Relaxed surfaces of Cd3S6Na2 (P-4m2)

Miller indices refer to the conventional cell with roughly a = 4.1 Å, c = 15.6 Å. A slab's termination, or an adsorbate's site, needn't be the most stable one. Unless it was free, the lattice is the bulk crystal's, which may come from another functional.

A (001) slab (3 Cd, 2 Na and 6 S atoms), relaxed in r2SCAN+rVV10 with the first 3 atoms held:
11
Lattice="4.093 0 0 0 4.093 0 0 0 27.8495" pbc="T T F"
S 2.047 0 12.433
Cd 0 0 13.925
S 0 2.047 15.417
S 0 2.047 7.392
Na 2.047 0 7.539
S 0 2.047 9.493
Cd 2.047 2.047 10.928
Cd 2.047 2.047 16.921
S 2.047 0 18.357
Na 0 2.047 20.31
S 2.047 0 20.458
